Relaxed point defects in ZnInGeAs3 (Cm)

Each is one defect in a periodic cell, named by the atoms that it adds and removes. Nearby atoms may have rearranged, and its site needn't be the most stable one. Unless it was free, the lattice is the bulk crystal's, which may come from another functional.

One interstitial Si atom (As24Ge8In8SiZn8, charge +2), loosely relaxed in r2SCAN+rVV10:
49
Lattice="2.4732 8.1638 -5.2507 2.4732 -8.1638 -5.2507 -11.0573 0 -5.2352" pbc="T T T"
As -3.054 -1.994 -12.59
As -3.042 2.049 -12.6
Ge -5.449 2.056 -12.392
Ge -5.451 -2.049 -12.349
As -6.162 -4.107 -11.124
As -6.154 -0.001 -11.076
As -6.13 4.104 -11.055
Zn -8.527 -4.127 -10.52
Zn -1.783 -2.021 -10.508
Zn -1.851 2.052 -10.459
Zn -8.549 4.224 -10.372
Zn -8.581 -0.169 -10.335
As -9.062 -6.124 -9.287
As -2.285 -4.046 -9.325
As -2.242 0.001 -9.279
As -2.245 4.098 -9.272
As -9.051 -2.169 -9.207
As -9.119 2.041 -9.233
As -9.042 6.215 -9.218
In 1.822 2.029 -9.111
In -4.844 -4.081 -8.828
In 1.922 -2.058 -8.831
In -4.81 -0.01 -8.786
In -4.809 4.117 -8.754
As -5.532 -2.057 -7.351
As 1.226 4.012 -7.36
As 1.221 -4.076 -7.345
As 1.234 0.033 -7.35
As -5.49 2.042 -7.346
Ge -1.196 -4.046 -7.194
Ge -7.925 -2.029 -7.09
Ge -1.204 0.015 -7.108
Ge -7.875 2.039 -7.126
Ge -1.205 4.063 -7.11
Si 2.814 2.009 -6.444
As -1.988 -6.126 -6.047
As -1.888 -2.051 -5.859
As -8.653 0.025 -5.88
As -1.942 2.042 -5.872
As -1.878 6.13 -5.865
Zn -4.269 -2.048 -5.264
Zn -11.021 0.027 -5.255
Zn -4.313 2.048 -5.203
As -4.765 -0.022 -4.076
In -0.561 -2.054 -3.572
In -7.326 0.021 -3.59
In -0.681 2.033 -3.584
As -1.254 -0.024 -2.097
Ge -3.67 -0.036 -1.95

One interstitial Si atom (As24Ge8In8SiZn8, charge +4), relaxed in r2SCAN+rVV10:
49
Lattice="2.4732 8.1638 -5.2507 2.4732 -8.1638 -5.2507 -11.0573 0 -5.2352" pbc="T T T"
As -3.065 -1.979 -12.587
As -2.991 2.014 -12.62
Ge -5.461 -2.054 -12.389
Ge -5.361 1.907 -12.353
As -6.188 4.076 -11.27
As -6.083 -4.088 -11.111
As -6.154 -0.075 -11.076
Zn -8.435 -4.08 -10.632
Zn -8.523 0.113 -10.612
Zn -1.79 -2.067 -10.498
Zn -1.819 2.012 -10.489
Zn -8.614 4.089 -10.351
As -2.321 4.072 -9.373
As -2.249 -4.087 -9.3
As -2.209 -0.025 -9.311
As -9.057 2.001 -9.256
As -9.055 6.174 -9.254
As -9.108 -6.105 -9.209
As -9.102 -2.056 -9.227
In 1.897 -2.095 -8.886
In -4.763 -0.016 -8.85
In 1.698 1.877 -8.863
In -4.806 -4.087 -8.806
In -4.81 4.079 -8.587
As 1.222 -4.083 -7.357
As -5.461 -2.029 -7.365
As -5.538 1.964 -7.355
As 1.303 4.082 -7.354
As 1.185 -0.119 -7.341
Ge -1.175 -4.08 -7.162
Ge -1.273 4.082 -7.218
Ge -7.827 -1.914 -7.115
Ge -1.214 -0.019 -7.139
Ge -7.931 2.042 -7.142
As -1.94 -6.097 -5.931
As -1.951 -2.069 -5.926
As -1.878 2.055 -5.918
As -1.883 6.106 -5.92
As -8.63 0.058 -5.833
Zn -4.263 2.068 -5.267
Zn -4.303 -2.023 -5.222
As -4.702 0.027 -4.066
In -0.765 -1.879 -3.62
In -7.253 -0.004 -3.596
In -0.578 2.092 -3.634
Si 1.218 -4.075 -2.895
As -1.292 0.109 -2.097
Ge -3.691 0.019 -1.9
Zn 0.056 -0.098 -0.129

One interstitial Si atom (As24Ge8In8SiZn8), loosely relaxed in r2SCAN+rVV10:
49
Lattice="2.4732 8.1638 -5.2507 2.4732 -8.1638 -5.2507 -11.0573 0 -5.2352" pbc="T T T"
As -3.072 -1.972 -12.609
Ge -5.475 -2.134 -12.43
Ge -5.315 2.39 -12.425
Si -7.234 1.285 -11.639
As -6.159 -4.145 -11.187
As -6.1 4.34 -11.148
As -6.534 -0.793 -10.723
Zn -8.49 4.128 -10.565
Zn -8.566 -8.136 -10.463
Zn -1.782 -2.005 -10.524
Zn -1.731 2.088 -10.503
As -2.326 0.04 -9.37
As -8.978 2.031 -9.354
As -8.933 -6.03 -9.346
As -2.268 -4.043 -9.336
As -2.296 4.073 -9.265
As -9.054 6.127 -9.31
In -4.838 -3.978 -8.881
In 1.898 -2.026 -8.859
In -4.875 0.02 -8.867
In 2.027 2.054 -8.781
In -4.865 4.161 -8.831
As -5.407 -6.018 -7.378
As 1.224 -4.084 -7.43
As 1.1 -0.01 -7.4
As -5.546 2.073 -7.41
As -5.531 -1.991 -7.32
As 1.143 4.019 -7.313
Ge -1.192 -4.086 -7.181
Ge -7.94 -1.887 -7.161
Ge -1.305 -0.031 -7.197
Ge -7.944 2.02 -7.165
Ge -1.248 4.047 -7.114
As -1.95 -2.072 -5.894
As -8.669 0.067 -5.885
As -1.957 2.003 -5.876
As -1.886 6.152 -5.897
As -1.829 -6.105 -5.843
Zn 2.513 -4.009 -5.372
Zn -4.331 2.056 -5.271
Zn -4.32 -2.056 -5.204
Zn 1.987 -0.221 -5.13
As -4.769 0.019 -4.05
As 1.777 -2.21 -3.918
In -7.342 0.06 -3.595
In -0.557 2.023 -3.636
In -0.775 -2.095 -3.509
As -1.253 0.028 -2.095
Ge -3.667 0.045 -1.911

One interstitial Si atom (As24Ge8In8SiZn8, charge -2), loosely relaxed in r2SCAN+rVV10:
49
Lattice="2.4732 8.1638 -5.2507 2.4732 -8.1638 -5.2507 -11.0573 0 -5.2352" pbc="T T T"
Ge -5.422 1.966 -12.683
Ge -5.549 -2.006 -12.409
As -3.102 -1.988 -12.386
Si -6.424 4.045 -12.14
As -6.214 -4.098 -11.219
As -6.178 0.109 -11.225
Zn -1.859 2.067 -10.561
Zn -1.798 -1.993 -10.347
Zn -8.747 4.174 -10.047
As -6.433 4.937 -10.048
As -8.909 -6.259 -9.622
As -2.291 -4.116 -9.337
As -2.305 0.058 -9.271
As -2.266 4.044 -9.251
As 4.141 -1.881 -9.187
In -4.865 -4.118 -8.964
In 2.074 2.054 -9.034
In -4.88 0.057 -8.926
In 1.591 -1.972 -8.825
In -4.723 4.017 -8.439
Ge -7.876 -2.103 -7.63
As -5.486 -6.177 -7.495
As -5.468 -2.053 -7.515
As 1.076 0.172 -7.502
As 1.139 -4.116 -7.427
As -5.654 1.91 -7.281
As 2.265 4.05 -7.341
Ge -1.254 -4.118 -7.188
Ge -0.831 4.041 -7.198
Ge -1.298 0.094 -7.095
Ge -8.096 1.874 -7.093
As -1.971 6.041 -5.956
As -1.936 -6.144 -5.931
As -1.934 -2.076 -5.901
As -8.66 -0.399 -5.928
As -2.011 2.117 -5.911
Zn 2.495 0.27 -5.562
Zn 2.475 -4.052 -5.368
Zn -4.352 -2.134 -5.298
Zn -4.351 1.958 -5.229
As 2.09 -1.82 -4.499
As -4.79 -0.082 -4.071
As 1.867 2.001 -4.027
In -0.398 -2.073 -3.727
In -7.358 -0.17 -3.623
In -0.715 1.972 -3.643
As -1.327 -0.13 -2.231
Ge -3.729 -0.092 -1.914
Zn 0.015 -0.209 -0.216

One interstitial Si atom (As24Ge8In8SiZn8, charge -1, atomic moments summing to 0.5 μB), loosely relaxed in r2SCAN+rVV10:
49
Lattice="2.4732 8.1638 -5.2507 2.4732 -8.1638 -5.2507 -11.0573 0 -5.2352" pbc="T T T"
As -3.061 1.992 -12.709
Ge -5.476 1.967 -12.617
Ge -5.495 -2.019 -12.391
As -3.056 -1.995 -12.409
Si -6.638 4.009 -12.133
As -6.217 -4.087 -11.197
As -6.167 0.054 -11.201
Zn -1.868 2.041 -10.555
Zn -1.759 -2.004 -10.361
As -6.381 5.065 -10.104
As -8.949 -6.264 -9.564
As -2.295 -4.113 -9.336
As -2.308 0.032 -9.269
As -9.129 2.004 -9.292
As -2.263 4.037 -9.28
As 4.269 -1.91 -9.217
In 2.027 1.992 -9.034
In -4.87 -4.133 -8.931
In -4.886 -0.02 -8.895
In 1.696 -2.017 -8.838
In -4.72 4.01 -8.492
Ge -7.964 -2.054 -7.479
As -5.543 -2.1 -7.46
As 1.119 0.1 -7.476
As 1.161 -4.121 -7.412
As 1.988 4.049 -7.402
As -5.595 1.914 -7.302
Ge -1.241 -4.125 -7.193
Ge -8.015 1.992 -7.151
Ge -0.886 4.041 -7.229
Ge -1.269 0.049 -7.111
As -8.635 -0.13 -5.987
As -1.947 -6.157 -5.945
As -1.954 -2.084 -5.924
As -1.95 2.091 -5.916
As -1.923 6.045 -5.949
Zn 2.52 0.187 -5.514
Zn 2.455 -4.082 -5.334
Zn -4.36 -2.118 -5.292
Zn -4.302 1.98 -5.23
Zn 2.305 4.149 -4.95
As 2.073 -1.876 -4.411
As -4.788 -0.064 -4.079
In -0.448 -2.038 -3.754
In -7.369 -0.122 -3.63
In -0.664 1.991 -3.636
As -1.309 -0.103 -2.23
Ge -3.715 -0.081 -1.929
Zn 0.048 -0.159 -0.222

One interstitial Si atom (As24Ge8In8SiZn8, charge +1, atomic moments summing to 0.5 μB), loosely relaxed in r2SCAN+rVV10:
49
Lattice="2.4732 8.1638 -5.2507 2.4732 -8.1638 -5.2507 -11.0573 0 -5.2352" pbc="T T T"
As -3.097 2.045 -12.659
As -3.08 -2.055 -12.601
Ge -5.497 -2.025 -12.441
Ge -5.519 2.035 -12.403
As -6.309 -4.091 -11.278
As -6.194 -0.012 -11.128
As -6.246 4.068 -11.148
Zn -1.762 -2.062 -10.536
Zn -1.843 1.844 -10.417
As -2.315 -4.079 -9.354
As -9.041 -6.129 -9.317
As -9.04 -2.045 -9.309
As -9.08 2.021 -9.309
As -2.357 4.063 -9.274
As -9.079 6.138 -9.311
As -2.314 -0.115 -9.221
In -4.935 -4.094 -9.104
In -4.971 4.072 -8.864
In 1.89 -2.04 -8.794
In -4.885 0.005 -8.833
In 1.922 2.055 -8.84
As 1.111 -4.077 -7.371
As -5.554 -2.091 -7.372
As 1.24 0.028 -7.366
As 1.246 4.078 -7.351
As -5.56 2.033 -7.346
Ge -7.985 -2.069 -7.151
Ge -7.976 2.01 -7.188
Ge -1.337 -4.064 -7.143
Ge -1.153 0.045 -7.112
Ge -1.155 4.09 -7.108
Si -4.12 -4.088 -6.376
As -1.907 -6.16 -5.862
As -8.668 -0.021 -5.896
As -1.889 2.051 -5.862
As -1.868 6.128 -5.85
As -1.869 -1.978 -5.844
Zn 2.389 -4.086 -5.288
Zn -11.045 -0.007 -5.258
Zn 2.482 -0.002 -5.271
Zn -4.254 2.051 -5.269
Zn 2.444 4.079 -5.222
Zn -4.262 -1.87 -5.139
As -4.784 0.091 -3.964
In -7.364 -0.04 -3.609
In -0.587 2.069 -3.571
In -0.548 -2.037 -3.549
As -1.235 0.014 -2.113
Ge -3.632 -0.025 -1.853

One interstitial Si atom (As24Ge8In8SiZn8, charge +3, atomic moments summing to 0.6 μB), relaxed in r2SCAN+rVV10:
49
Lattice="2.4732 8.1638 -5.2507 2.4732 -8.1638 -5.2507 -11.0573 0 -5.2352" pbc="T T T"
As -3.06 -2.017 -12.594
As -3.009 2.021 -12.61
Ge -5.459 -2.061 -12.397
Ge -5.384 1.919 -12.335
As -6.138 4.078 -11.159
As -6.103 -4.087 -11.115
As -6.156 -0.082 -11.078
Zn -8.461 -4.082 -10.626
Zn -8.525 0.106 -10.586
Zn -1.797 -2.059 -10.496
Zn -1.813 2.028 -10.489
Zn -8.579 4.089 -10.415
As -2.263 -4.083 -9.302
As -2.232 -0.012 -9.315
As -9.065 2.026 -9.27
As -2.277 4.074 -9.334
As -9.057 6.151 -9.264
As -9.085 -6.124 -9.232
As -9.074 -2.037 -9.243
In 1.894 -2.073 -8.878
In 1.724 1.902 -8.884
In -4.823 -4.089 -8.811
In -4.784 -0.008 -8.83
In -4.803 4.079 -8.694
As 1.218 -4.082 -7.372
As -5.479 -2.035 -7.362
As -5.536 1.999 -7.361
As 1.284 4.083 -7.389
As 1.192 -0.086 -7.344
Ge -1.183 -4.081 -7.165
Ge -1.213 -0.005 -7.153
Ge -7.932 2.053 -7.154
Ge -1.245 4.076 -7.171
Ge -7.851 -1.925 -7.091
As -1.933 -6.116 -5.942
As -1.94 -2.052 -5.934
As -1.904 2.043 -5.901
As -1.896 6.116 -5.906
As -8.63 0.07 -5.832
Zn -11.004 -0.092 -5.34
Zn -4.287 2.058 -5.256
Zn -4.293 -2.039 -5.232
As -4.722 0.009 -4.071
In -0.735 -1.903 -3.637
In -7.271 -0.011 -3.572
In -0.586 2.075 -3.628
Si 1.257 -4.077 -2.867
As -1.282 0.08 -2.099
Ge -3.689 0 -1.913

One interstitial Si atom (As24Ge8In8SiZn8, charge +2), relaxed in HSE06:
49
Lattice="2.4732 8.1638 -5.2507 2.4732 -8.1638 -5.2507 -11.0573 0 -5.2352" pbc="T T T"
As -3.066 -1.999 -12.603
As -3.046 2.045 -12.615
Ge -5.443 2.055 -12.386
Ge -5.455 -2.049 -12.348
As -6.154 -4.109 -11.124
As -6.148 0.002 -11.079
As -6.129 4.099 -11.059
Zn -8.537 -4.128 -10.519
Zn -1.783 -2.024 -10.507
Zn -1.851 2.053 -10.462
Zn -8.556 4.241 -10.37
Zn -8.585 -0.188 -10.335
As -9.07 -6.12 -9.259
As -2.291 -4.052 -9.312
As -2.248 0 -9.267
As -2.25 4.101 -9.259
As -9.067 -2.179 -9.185
As -9.123 2.038 -9.24
As -9.054 6.229 -9.201
In 1.827 2.031 -9.115
In -4.847 -4.083 -8.825
In 1.92 -2.046 -8.822
In -4.813 -0.011 -8.789
In -4.815 4.115 -8.76
As 1.211 -4.071 -7.363
As -5.539 -2.056 -7.362
As 1.229 0.052 -7.362
As -5.497 2.04 -7.365
As 1.225 3.995 -7.371
Ge -1.195 -4.046 -7.194
Ge -7.925 -2.033 -7.089
Ge -1.196 0.02 -7.112
Ge -7.876 2.039 -7.139
Ge -1.195 4.062 -7.114
Si 2.804 2.006 -6.437
As -1.979 -6.126 -6.05
As -1.86 -2.046 -5.856
As -8.637 0.026 -5.883
As -1.916 2.044 -5.869
As -1.857 6.126 -5.86
Zn -4.261 -2.044 -5.262
Zn -11.021 0.038 -5.255
Zn -4.305 2.046 -5.213
As -4.769 -0.018 -4.061
In -0.567 -2.06 -3.563
In -7.328 0.018 -3.586
In -0.678 2.034 -3.578
As -1.26 -0.026 -2.112
Ge -3.666 -0.038 -1.948

One interstitial Si atom (As24Ge8In8SiZn8, charge +1, atomic moments summing to 0.5 μB), loosely relaxed in HSE06:
49
Lattice="2.4732 8.1638 -5.2507 2.4732 -8.1638 -5.2507 -11.0573 0 -5.2352" pbc="T T T"
As -3.097 2.057 -12.666
As -3.094 -2.053 -12.619
Ge -5.5 -2.026 -12.443
Ge -5.509 2.039 -12.41
As -6.294 -4.093 -11.282
As -6.171 -0.006 -11.131
As -6.217 4.067 -11.147
Zn -1.771 -2.06 -10.538
Zn -8.571 0 -10.506
Zn -1.839 1.829 -10.411
As -9.049 -6.131 -9.304
As -2.321 -4.079 -9.337
As -9.046 -2.043 -9.294
As -9.09 2.027 -9.303
As -2.356 4.063 -9.271
As -9.088 6.136 -9.301
As -2.326 -0.121 -9.197
In -4.931 -4.097 -9.105
In -4.965 4.07 -8.859
In 1.884 -2.043 -8.79
In -4.89 -0.004 -8.831
In 1.919 2.053 -8.837
As 1.106 -4.079 -7.378
As -5.559 -2.106 -7.385
As 1.229 0.029 -7.376
As -5.568 2.027 -7.364
As 1.241 4.078 -7.372
Ge -7.978 -2.072 -7.154
Ge -7.975 2.01 -7.197
Ge -1.332 -4.064 -7.141
Ge -1.155 0.034 -7.106
Ge -1.148 4.093 -7.119
Si -4.131 -4.086 -6.369
As -1.897 -6.152 -5.86
As -8.644 -0.021 -5.896
As -1.865 2.055 -5.867
As -1.857 6.123 -5.851
As -1.871 -1.985 -5.839
Zn 2.396 -4.085 -5.285
Zn -11.042 -0.007 -5.26
Zn -4.25 2.055 -5.275
Zn 2.454 4.082 -5.236
Zn -4.273 -1.851 -5.133
As -4.8 0.106 -3.944
In -0.551 -2.035 -3.551
In -7.371 -0.033 -3.602
In -0.594 2.068 -3.562
As -1.251 0.009 -2.125
Ge -3.639 -0.022 -1.849

One interstitial Si atom (As24Ge8In8SiZn8), relaxed in HSE06:
49
Lattice="2.4732 8.1638 -5.2507 2.4732 -8.1638 -5.2507 -11.0573 0 -5.2352" pbc="T T T"
As -3.09 -1.997 -12.616
Ge -5.483 -2.184 -12.437
Ge -5.282 2.494 -12.446
Si -7.14 1.322 -11.744
As -6.156 -4.156 -11.167
As -6.117 4.371 -11.143
As -6.479 -0.726 -10.804
Zn -8.562 -8.149 -10.464
Zn -1.791 -2.011 -10.511
Zn -1.759 2.078 -10.483
Zn -8.531 4.106 -10.544
As -8.969 -6.04 -9.313
As -2.257 -4.055 -9.317
As -2.338 0.028 -9.337
As -9.008 2.015 -9.332
As -2.303 4.082 -9.255
As -9.08 6.114 -9.295
In -4.816 -3.989 -8.885
In 1.874 -2.036 -8.854
In -4.886 0.001 -8.858
In 1.984 2.056 -8.78
In -4.866 4.144 -8.837
As -5.405 -6.017 -7.39
As 1.206 -4.091 -7.423
As 1.102 -0.013 -7.406
As -5.559 2.063 -7.42
As -5.546 -2.006 -7.34
As 1.136 4.033 -7.329
Ge -1.198 -4.096 -7.164
Ge -7.942 -1.868 -7.151
Ge -1.287 -0.034 -7.185
Ge -7.952 2.03 -7.172
Ge -1.248 4.047 -7.115
As -1.926 -2.069 -5.89
As -8.653 0.085 -5.884
As -1.929 2 -5.876
As -1.881 6.144 -5.904
As -1.839 -6.117 -5.846
Zn 2.496 -4.007 -5.342
Zn -4.314 2.038 -5.268
Zn -4.31 -2.045 -5.22
Zn 2.078 -0.219 -5.164
As -4.793 0.012 -4.03
As 1.796 -2.182 -3.903
In -7.364 0.042 -3.583
In -0.554 2.024 -3.62
In -0.751 -2.079 -3.511
As -1.274 0.03 -2.1
Ge -3.676 0.035 -1.908

One interstitial Si atom (As24Ge8In8SiZn8, charge +4), relaxed in HSE06:
49
Lattice="2.4732 8.1638 -5.2507 2.4732 -8.1638 -5.2507 -11.0573 0 -5.2352" pbc="T T T"
As -3.075 -1.971 -12.598
As -3.005 2.017 -12.628
Ge -5.459 -2.056 -12.388
Ge -5.367 1.912 -12.362
As -6.179 4.078 -11.282
As -6.072 -4.086 -11.104
As -6.126 -0.07 -11.074
Zn -8.438 -4.082 -10.647
Zn -8.516 0.116 -10.627
Zn -1.789 -2.072 -10.498
Zn -1.81 2.017 -10.493
Zn -8.625 4.088 -10.347
As -2.318 4.075 -9.361
As -2.26 -4.087 -9.28
As -2.219 -0.024 -9.313
As -9.129 -6.096 -9.195
As -9.121 -2.068 -9.21
As -9.06 1.993 -9.246
As -9.061 6.179 -9.241
In 1.896 -2.095 -8.878
In 1.689 1.877 -8.857
In -4.812 -4.086 -8.801
In -4.763 -0.02 -8.84
In -4.804 4.082 -8.565
As 1.208 -4.085 -7.374
As -5.476 -2.031 -7.378
As 1.171 -0.122 -7.358
As -5.549 1.953 -7.363
As 1.305 4.08 -7.368
Ge -1.176 -4.081 -7.158
Ge -1.218 -0.009 -7.155
Ge -1.269 4.082 -7.213
Ge -7.834 -1.917 -7.121
Ge -7.931 2.046 -7.141
As -1.913 -6.107 -5.93
As -1.92 -2.056 -5.927
As -1.856 2.057 -5.908
As -1.862 6.107 -5.913
As -8.601 0.057 -5.827
Zn -4.261 2.071 -5.261
Zn -4.292 -2.025 -5.235
As -4.709 0.022 -4.067
In -0.774 -1.881 -3.612
In -7.249 0.001 -3.584
In -0.576 2.092 -3.625
Si 1.214 -4.077 -2.886
As -1.306 0.111 -2.113
Ge -3.696 0.01 -1.913
Zn 0.062 -0.102 -0.142

One interstitial Si atom (As24Ge8In8SiZn8, charge -2), loosely relaxed in HSE06:
49
Lattice="2.4732 8.1638 -5.2507 2.4732 -8.1638 -5.2507 -11.0573 0 -5.2352" pbc="T T T"
Ge -5.424 1.96 -12.693
Ge -5.548 -2.015 -12.415
As -3.115 -1.992 -12.413
Si -6.416 4.047 -12.145
As -6.202 -4.104 -11.217
As -6.161 0.099 -11.228
Zn -1.858 2.08 -10.544
Zn -1.815 -1.986 -10.363
Zn -8.76 4.171 -10.061
As -6.453 4.964 -10.065
As -8.925 -6.277 -9.611
As -2.296 -4.112 -9.325
As -2.314 0.063 -9.255
As 4.144 -1.883 -9.177
As -2.287 4.05 -9.212
In -4.868 -4.122 -8.955
In 2.065 2.047 -9.023
In -4.883 0.054 -8.92
In 1.593 -1.97 -8.831
In -4.755 4.019 -8.456
Ge -7.872 -2.098 -7.62
As -5.493 -6.191 -7.506
As -5.47 -2.052 -7.521
As 1.068 0.164 -7.498
As 1.141 -4.116 -7.438
As 2.299 4.044 -7.362
As -5.646 1.909 -7.281
Ge -1.244 -4.113 -7.188
Ge -0.816 4.049 -7.209
Ge -1.3 0.088 -7.095
Ge -8.074 1.898 -7.116
As -8.63 -0.333 -5.97
As -1.972 6.032 -5.958
As -1.921 -6.138 -5.933
As -1.919 -2.077 -5.902
As -1.987 2.12 -5.92
Zn 2.503 0.265 -5.543
Zn 2.477 -4.063 -5.361
Zn -4.347 -2.132 -5.279
Zn -4.33 1.957 -5.219
As 2.086 -1.826 -4.476
As -4.801 -0.08 -4.046
As 1.849 1.999 -4.012
In -0.403 -2.078 -3.723
In -7.371 -0.176 -3.642
In -0.726 1.963 -3.638
As -1.346 -0.139 -2.237
Ge -3.74 -0.097 -1.9
Zn 0.035 -0.223 -0.223

One interstitial Si atom (As24Ge8In8SiZn8, charge -1, atomic moments summing to 0.5 μB), loosely relaxed in HSE06:
49
Lattice="2.4732 8.1638 -5.2507 2.4732 -8.1638 -5.2507 -11.0573 0 -5.2352" pbc="T T T"
As -3.075 1.987 -12.718
Ge -5.484 1.951 -12.625
Ge -5.493 -2.036 -12.402
As -3.068 -1.995 -12.442
Si -6.626 4.004 -12.144
As -6.206 -4.089 -11.184
As -6.147 0.033 -11.204
Zn -1.864 2.049 -10.549
Zn -1.767 -2.001 -10.382
As -6.382 5.076 -10.13
As -8.958 -6.273 -9.557
As -2.298 -4.11 -9.331
As -2.316 0.034 -9.263
As -9.142 2 -9.281
As 4.267 -1.904 -9.207
As -2.274 4.043 -9.248
In 2.029 1.988 -9.017
In -4.873 -4.13 -8.919
In -4.888 -0.019 -8.891
In 1.696 -2.011 -8.842
In -4.739 4.012 -8.492
As -5.561 -2.091 -7.471
Ge -7.975 -2.037 -7.471
As 1.103 0.095 -7.48
As 1.15 -4.118 -7.427
As 2.008 4.042 -7.404
As -5.602 1.904 -7.305
Ge -1.244 -4.121 -7.195
Ge -8.011 2.006 -7.161
Ge -0.858 4.044 -7.237
Ge -1.277 0.056 -7.115
As -8.607 -0.107 -5.982
As -1.914 6.034 -5.956
As -1.923 -6.154 -5.939
As -1.928 -2.079 -5.917
As -1.935 2.104 -5.923
Zn 2.525 0.182 -5.511
Zn 2.454 -4.086 -5.332
Zn -4.353 -2.119 -5.29
Zn -4.295 1.974 -5.227
Zn 2.301 4.15 -4.944
As 2.066 -1.879 -4.395
As -4.797 -0.07 -4.063
In -0.448 -2.042 -3.738
In -7.369 -0.121 -3.63
In -0.672 1.99 -3.637
As -1.325 -0.104 -2.239
Ge -3.723 -0.085 -1.923
Zn 0.059 -0.163 -0.229

One interstitial Si atom (As24Ge8In8SiZn8, charge +3, atomic moments summing to 0.6 μB), relaxed in HSE06:
49
Lattice="2.4732 8.1638 -5.2507 2.4732 -8.1638 -5.2507 -11.0573 0 -5.2352" pbc="T T T"
As -3.068 -2.013 -12.607
As -3.019 2.023 -12.619
Ge -5.456 -2.061 -12.401
Ge -5.387 1.924 -12.34
As -6.127 4.077 -11.162
As -6.092 -4.085 -11.113
As -6.131 -0.078 -11.075
Zn -8.464 -4.082 -10.641
Zn -8.52 0.104 -10.598
Zn -1.797 -2.062 -10.496
Zn -1.809 2.03 -10.489
Zn -8.586 4.088 -10.413
As -2.273 -4.085 -9.283
As -2.243 -0.013 -9.309
As -9.07 2.018 -9.261
As -2.279 4.078 -9.321
As -9.064 6.156 -9.254
As -9.1 -6.115 -9.214
As -9.09 -2.047 -9.224
In 1.893 -2.074 -8.875
In 1.719 1.905 -8.878
In -4.829 -4.088 -8.807
In -4.787 -0.009 -8.82
In -4.803 4.08 -8.684
As 1.206 -4.084 -7.392
As -5.491 -2.036 -7.374
As 1.179 -0.089 -7.362
As -5.546 1.994 -7.371
As 1.283 4.083 -7.405
Ge -1.183 -4.083 -7.162
Ge -1.216 0.001 -7.162
Ge -7.932 2.055 -7.157
Ge -1.236 4.077 -7.172
Ge -7.855 -1.931 -7.095
As -1.915 -6.124 -5.942
As -1.918 -2.046 -5.934
As -1.884 2.046 -5.897
As -1.878 6.115 -5.902
As -8.602 0.068 -5.831
Zn -10.995 -0.091 -5.346
Zn -4.284 2.059 -5.254
Zn -4.288 -2.035 -5.237
As -4.732 0.009 -4.062
In -0.741 -1.905 -3.629
In -7.273 -0.006 -3.564
In -0.586 2.072 -3.622
Si 1.261 -4.079 -2.859
As -1.291 0.081 -2.111
Ge -3.688 -0.007 -1.92
